Relaxed structures: V3Si on InAs(110)

The contact is strained to fit the semiconductor's face, in one or more orientations, and the learned potential PET-MAD chose the terminations. DFT then relaxed each cell, with the semiconductor's middle held.

A periodic cell with two interfaces (As51In49Si18V71), relaxed in r2SCAN:
189
Lattice="8.6379 0 0 0 12.2159 0 -0.3938 0.5494 37.6842" pbc="T T T"
As 2.16 1.527 1.08
As 6.478 1.527 1.08
In 0 6.108 1.08
In 4.319 6.108 1.08
As 2.16 7.635 1.08
As 6.478 7.635 1.08
In 0 12.216 1.08
In 4.319 12.216 1.08
In 2.16 3.054 3.239
In 6.478 3.054 3.239
As 0 4.581 3.239
As 4.319 4.581 3.239
In 2.16 9.162 3.239
In 6.478 9.162 3.239
As 0 10.689 3.239
As 4.319 10.689 3.239
As 2.16 1.527 5.399
As 6.478 1.527 5.399
In 0 6.108 5.399
In 4.319 6.108 5.399
As 2.16 7.635 5.399
As 6.478 7.635 5.399
In 0 12.216 5.399
In 4.319 12.216 5.399
As -0.027 4.524 7.515
As 4.326 4.576 7.526
As -0.024 10.684 7.53
In 6.459 3.006 7.566
In 2.16 3.074 7.551
In 6.477 9.127 7.604
In 2.133 9.163 7.573
As 4.322 10.676 7.563
In 0.043 0.14 9.543
In 4.263 6.227 9.556
As 1.953 7.529 9.707
As 2.223 1.618 9.795
As 6.499 1.632 9.822
In 8.496 5.829 9.792
As 6.516 7.606 9.829
In 4.332 12.207 9.755
In 6.806 3.718 11.548
In 4.338 10.215 11.871
In 4.181 4.929 12.023
In -0.115 10.992 11.985
In 1.853 8.665 12.149
In 1.132 4.725 12.35
In 6.642 8.527 12.438
In 1.69 1.582 12.496
As 4.274 0.534 13.152
As 5.299 6.618 13.922
As 0.654 6.931 14.025
As 1.943 11.174 14.014
As 8.001 2.941 14.07
As 3.832 3.084 14.134
As 6.673 11.28 14.103
V -0.127 9.472 14.489
V 0.105 0.59 14.572
V 6.04 4.374 14.623
V 2.885 5.45 14.572
V 5.861 1.499 14.667
As 3.446 8.704 14.818
V 4.402 11.17 15.378
V 2.991 0.979 15.462
V 1.597 2.998 15.521
V 7.284 7.05 15.543
V 5.91 9.147 15.505
V 0.078 4.973 15.569
V 4.353 6.549 16.236
V 1.637 7.608 16.235
V 1.495 10.499 16.257
V 7.259 2.435 16.422
V 4.493 3.582 16.393
V 7.416 11.662 16.363
Si 0.85 0.928 17.03
Si 2.284 5.057 17.031
Si 8.056 9.091 17.021
Si 5.152 0.956 17.059
Si 6.568 5.034 17.071
Si 3.741 9.136 17.204
V 0.11 6.56 17.747
V 3.029 11.654 17.733
V 2.965 2.458 17.786
V 0.151 3.511 17.788
V 5.896 7.6 17.758
V 5.863 10.611 17.77
V 7.341 0.955 18.648
V 4.421 5.032 18.639
V 2.983 7.065 18.612
V 1.556 9.08 18.61
V 0.117 11.11 18.618
V 5.888 2.998 18.658
V 4.42 0.421 19.462
V 1.573 1.45 19.456
V 1.545 4.526 19.477
V 7.337 5.557 19.483
V 7.322 8.569 19.463
V 4.472 9.615 19.506
Si 3.715 2.997 20.194
Si 8.046 3.004 20.196
Si 0.84 7.06 20.204
Si 5.159 7.064 20.186
Si 2.277 11.114 20.169
Si 6.606 11.126 20.183
V 0.124 0.427 20.892
V 5.88 1.48 20.901
V 5.862 4.527 20.921
V 3.003 5.534 20.919
V 2.972 8.572 20.928
V 0.131 9.598 20.919
V 2.995 0.95 21.718
V 1.567 3.003 21.744
V 4.43 11.13 21.728
V 0.105 5.029 21.774
V 7.33 7.06 21.773
V 5.886 9.089 21.762
V 7.283 2.476 22.584
V 4.453 3.538 22.605
V 4.415 6.528 22.613
V 1.543 10.59 22.607
V 7.35 11.65 22.577
V 1.563 7.585 22.663
Si 0.867 0.957 23.299
Si 5.114 0.968 23.305
Si 3.743 9.104 23.33
Si 2.243 5.015 23.368
Si 6.598 5.028 23.37
Si 8.059 9.078 23.371
V 2.892 2.445 24.033
V 5.934 7.65 24.038
V 5.856 10.562 24.006
V 3.096 11.683 24.045
V 0.145 3.562 24.081
V 0.051 6.446 24.13
V 7.303 0.937 24.703
V 4.419 5.006 24.846
V 3.059 7.047 24.838
V 0.146 11.149 24.83
V 5.855 2.976 24.899
V 1.614 9.191 24.893
V 4.466 0.541 25.728
V 1.49 1.366 25.727
V 1.496 4.504 25.815
V 7.168 8.924 25.806
V 4.419 9.62 25.756
V 7.243 5.253 25.885
As 8.098 2.676 26.294
As 5.356 7.04 26.314
As 6.483 11.323 26.309
As 3.604 2.902 26.352
As 2.315 11.281 26.371
In 0.579 7.271 26.678
As 3.191 8.069 27.209
In 6.022 3.743 27.973
As 0.043 5.139 28.123
In 0.205 10.209 28.065
In 4.82 10.308 28.547
In 2.662 4.289 28.624
In -0.191 12.585 29.913
As 1.945 2.072 30.048
As 1.686 8.445 30.023
In 4.099 0.5 30.087
As 6.274 2.061 30.053
In 3.748 6.645 30.061
As 5.935 8.232 30.051
In 8.238 6.861 30.247
In 1.766 3.603 32.286
In 6.085 3.603 32.286
As 3.925 5.13 32.286
As 8.244 5.13 32.286
In 1.766 9.711 32.286
In 6.085 9.711 32.286
As 3.925 11.238 32.286
As 8.244 11.238 32.286
In 3.925 0.549 34.445
In 8.244 0.549 34.445
As 1.766 2.076 34.445
As 6.085 2.076 34.445
In 3.925 6.657 34.445
In 8.244 6.657 34.445
As 1.766 8.184 34.445
As 6.085 8.184 34.445
In 1.766 3.603 36.605
In 6.085 3.603 36.605
As 3.925 5.13 36.605
As 8.244 5.13 36.605
In 1.766 9.711 36.605
In 6.085 9.711 36.605
As 3.925 11.238 36.605
As 8.244 11.238 36.605
